Relaxed structures: Fm-3m Pt(111) on P63/mcm Ta5N6(0001)

13 cells of Pt(111) on 4 of Ta5N6(0001), with [4-1-3] along [11-20]; the film is strained by +3.2% and +3.2% in the plane and −3.7% along its normal. The learned potential PET-MAD placed the film on the substrate, for up to three pairs of terminations. DFT then relaxed up to 6 Å on each side of the interface, with the rest of the substrate held and the rest of the film rigid, and the same atoms of each slab alone.

The interface (N72Pt78Ta60), relaxed in r2SCAN+rVV10:
210
Lattice="10.3499 0 0 -5.175 8.9633 0 0 0 43.2" pbc="T T F"
Ta 2.588 1.488 7.535
Ta 7.763 1.488 7.535
Ta 0.001 5.97 7.535
Ta 5.176 5.97 7.535
N 1.764 0.04 8.45
N 6.939 0.04 8.45
N 4.256 1.503 8.447
N 9.431 1.503 8.447
N 1.747 2.931 8.442
N 6.922 2.931 8.442
N -0.823 4.522 8.45
N 4.351 4.522 8.45
N 1.669 5.985 8.447
N 6.844 5.985 8.447
N -0.841 7.413 8.442
N 4.334 7.413 8.442
Ta 0.806 1.477 9.797
Ta 5.981 1.477 9.797
Ta -1.711 3.041 9.799
Ta 3.463 3.041 9.799
Ta 0.904 4.438 9.798
Ta 6.079 4.438 9.798
Ta -1.781 5.959 9.797
Ta 3.394 5.959 9.797
Ta -4.299 7.522 9.799
Ta 0.876 7.522 9.799
Ta -1.683 8.919 9.798
Ta 3.492 8.919 9.798
N 1.746 0.013 11.118
N 6.921 0.013 11.118
N 4.288 1.503 11.118
N 9.463 1.503 11.118
N 1.727 2.959 11.119
N 6.902 2.959 11.119
N -0.841 4.495 11.118
N 4.334 4.495 11.118
N 1.701 5.985 11.118
N 6.876 5.985 11.118
N -0.861 7.441 11.119
N 4.314 7.441 11.119
Ta 2.589 1.491 12.386
Ta 7.764 1.491 12.386
Ta -0.003 2.984 12.37
Ta 5.172 2.984 12.37
Ta 0.001 5.972 12.386
Ta 5.176 5.972 12.386
Ta -2.59 7.466 12.37
Ta 2.585 7.466 12.37
N 3.413 0 13.663
N 8.588 0 13.663
N 0.881 1.526 13.663
N 6.056 1.526 13.663
N -1.706 2.956 13.663
N 3.469 2.956 13.663
N 0.825 4.482 13.663
N 6 4.482 13.663
N -1.706 6.008 13.663
N 3.469 6.008 13.663
N -4.294 7.437 13.663
N 0.881 7.437 13.663
Ta 1.676 0 15.001
Ta 6.851 0 15.001
Ta -0.838 1.451 15.001
Ta 4.337 1.451 15.001
Ta 1.75 3.03 15.001
Ta 6.925 3.03 15.001
Ta -0.912 4.482 15.001
Ta 4.263 4.482 15.001
Ta -3.425 5.933 15.001
Ta 1.75 5.933 15.001
Ta -0.838 7.512 15.001
Ta 4.337 7.512 15.001
N 3.413 0 16.339
N 8.588 0 16.339
N 0.881 1.526 16.339
N 6.056 1.526 16.339
N -1.706 2.956 16.339
N 3.469 2.956 16.339
N 0.825 4.482 16.339
N 6 4.482 16.339
N -1.706 6.008 16.339
N 3.469 6.008 16.339
N -4.294 7.437 16.339
N 0.881 7.437 16.339
Ta 0.005 2.991 17.605
Ta 5.183 2.991 17.599
Ta -2.584 7.476 17.599
Ta 2.591 7.471 17.599
Ta 2.586 1.504 17.68
Ta 7.765 1.498 17.68
Ta -0.005 5.979 17.68
Ta 5.174 5.981 17.68
N 1.739 0.012 18.812
N 6.911 0.001 18.802
N -0.864 1.504 18.809
N 4.311 1.506 18.8
N 1.722 2.988 18.812
N 6.903 2.978 18.812
N -0.854 4.484 18.811
N 4.328 4.493 18.81
N 1.712 5.986 18.81
N 6.887 5.988 18.807
N -0.867 7.468 18.802
N 4.314 7.458 18.81
Ta 0.805 1.478 20.179
Ta 5.983 1.467 20.165
Ta -1.712 3.048 20.176
Ta 3.469 3.065 20.152
Ta 0.907 4.443 20.177
Ta 6.093 4.431 20.172
Ta -1.799 5.956 20.154
Ta 3.376 5.957 20.175
Ta -4.294 7.545 20.172
Ta 0.865 7.532 20.164
Ta -1.672 8.932 20.163
Ta 3.506 8.911 20.154
N 6.951 0.032 21.422
N 1.805 0.099 21.437
N 4.264 1.526 21.42
N 9.42 1.497 21.435
N 1.759 2.93 21.436
N 6.943 2.874 21.438
N -0.827 4.545 21.434
N 4.367 4.545 21.426
N 1.603 5.998 21.436
N 6.824 5.994 21.424
N -0.863 7.413 21.422
N 4.338 7.395 21.427
Ta 7.791 1.421 22.564
Ta 2.644 1.558 22.565
Ta -0.082 5.994 22.569
Ta 5.177 5.977 22.558
Pt 9.439 0.356 24.619
Pt 4.761 1.582 24.589
Pt 2.764 3.521 24.616
Pt -1.828 5.112 24.615
Pt -1.138 7.808 24.593
Pt 1.587 8.552 24.603
Pt 0.015 3.003 24.692
Pt 5.465 4.371 24.675
Pt 3.649 6.552 24.671
Pt -3.905 7.037 24.67
Pt 1.852 0.729 24.79
Pt 7.472 2.525 24.787
Pt 1.059 5.726 24.779
Pt 5.184 0.009 26.871
Pt 7.946 0.76 26.912
Pt 0.351 1.403 26.942
Pt 3.152 2.032 26.908
Pt 5.85 2.763 26.948
Pt -1.561 3.508 26.94
Pt 1.224 4.108 26.942
Pt 3.931 4.875 26.91
Pt 6.775 5.466 26.904
Pt -0.729 6.212 26.906
Pt 4.852 7.63 26.902
Pt 2.053 7.014 26.951
Pt -2.71 8.193 26.952
Pt 3.598 0.473 29.092
Pt 6.367 1.15 29.089
Pt 9.143 1.86 29.109
Pt 1.592 2.526 29.11
Pt 4.334 3.247 29.102
Pt 7.148 3.901 29.087
Pt -0.388 4.616 29.107
Pt 2.378 5.319 29.09
Pt 5.178 5.99 29.094
Pt -2.383 6.632 29.101
Pt 0.392 7.373 29.093
Pt 3.226 8.086 29.099
Pt -4.353 8.747 29.09
Pt 9.549 0.243 31.244
Pt 1.986 0.933 31.244
Pt 4.772 1.622 31.244
Pt 7.559 2.312 31.244
Pt -0.005 3.001 31.244
Pt 2.782 3.691 31.244
Pt 5.568 4.38 31.244
Pt -1.995 5.07 31.244
Pt 0.792 5.759 31.244
Pt 3.578 6.449 31.244
Pt -3.985 7.138 31.244
Pt -1.199 7.828 31.244
Pt 1.588 8.517 31.244
Pt 5.17 0.015 33.407
Pt 7.956 0.704 33.407
Pt 0.393 1.394 33.407
Pt 3.179 2.083 33.407
Pt 5.966 2.773 33.407
Pt -1.598 3.462 33.407
Pt 1.189 4.152 33.407
Pt 3.975 4.841 33.407
Pt 6.762 5.531 33.407
Pt -0.802 6.22 33.407
Pt 1.985 6.91 33.407
Pt 4.771 7.599 33.407
Pt -2.792 8.289 33.407
Pt 3.575 0.476 35.606
Pt 6.362 1.166 35.606
Pt 9.148 1.855 35.606
Pt 1.585 2.545 35.606
Pt 4.371 3.234 35.606
Pt 7.158 3.924 35.606
Pt -0.406 4.613 35.606
Pt 2.381 5.303 35.606
Pt 5.168 5.992 35.606
Pt -2.396 6.682 35.606
Pt 0.391 7.371 35.606
Pt 3.177 8.061 35.606
Pt -4.386 8.75 35.606

The strained slab of Fm-3m Pt(111) alone (Pt78), relaxed in r2SCAN+rVV10:
78
Lattice="10.3499 0 0 -5.175 8.9633 0 0 0 24" pbc="T T F"
Pt 9.588 0.238 6.579
Pt 2.024 0.928 6.579
Pt 4.811 1.617 6.579
Pt 7.597 2.307 6.579
Pt 0.034 2.996 6.579
Pt 2.82 3.686 6.579
Pt 5.607 4.375 6.579
Pt -1.957 5.065 6.579
Pt 0.83 5.754 6.579
Pt 3.616 6.444 6.579
Pt -3.947 7.133 6.579
Pt -1.16 7.823 6.579
Pt 1.626 8.512 6.579
Pt 5.198 0.015 8.782
Pt 7.984 0.705 8.782
Pt 0.421 1.394 8.782
Pt 3.208 2.084 8.782
Pt 5.994 2.773 8.782
Pt -1.569 3.463 8.782
Pt 1.217 4.152 8.782
Pt 4.004 4.841 8.782
Pt 6.79 5.531 8.782
Pt -0.773 6.221 8.782
Pt 2.013 6.91 8.782
Pt 4.8 7.6 8.782
Pt -2.764 8.289 8.782
Pt 3.597 0.471 10.932
Pt 6.383 1.16 10.932
Pt 9.17 1.85 10.932
Pt 1.607 2.539 10.932
Pt 4.393 3.229 10.932
Pt 7.18 3.918 10.932
Pt -0.384 4.608 10.932
Pt 2.403 5.297 10.932
Pt 5.189 5.987 10.932
Pt -2.374 6.676 10.932
Pt 0.412 7.366 10.932
Pt 3.199 8.055 10.932
Pt -4.364 8.745 10.932
Pt 9.564 0.241 13.084
Pt 2 0.931 13.084
Pt 4.787 1.62 13.084
Pt 7.573 2.309 13.084
Pt 0.01 2.999 13.084
Pt 2.796 3.689 13.084
Pt 5.583 4.378 13.084
Pt -1.98 5.067 13.084
Pt 0.806 5.757 13.084
Pt 3.593 6.447 13.084
Pt -3.971 7.136 13.084
Pt -1.184 7.825 13.084
Pt 1.602 8.515 13.084
Pt 5.184 0.013 15.246
Pt 7.971 0.702 15.246
Pt 0.407 1.392 15.246
Pt 3.194 2.081 15.246
Pt 5.98 2.771 15.246
Pt -1.583 3.46 15.246
Pt 1.203 4.149 15.246
Pt 3.99 4.839 15.246
Pt 6.776 5.529 15.246
Pt -0.787 6.218 15.246
Pt 1.999 6.907 15.246
Pt 4.786 7.597 15.246
Pt -2.777 8.286 15.246
Pt 3.59 0.474 17.445
Pt 6.376 1.164 17.445
Pt 9.163 1.853 17.445
Pt 1.599 2.543 17.445
Pt 4.386 3.232 17.445
Pt 7.172 3.922 17.445
Pt -0.391 4.611 17.445
Pt 2.396 5.301 17.445
Pt 5.182 5.99 17.445
Pt -2.382 6.68 17.445
Pt 0.405 7.369 17.445
Pt 3.192 8.059 17.445
Pt -4.372 8.748 17.445
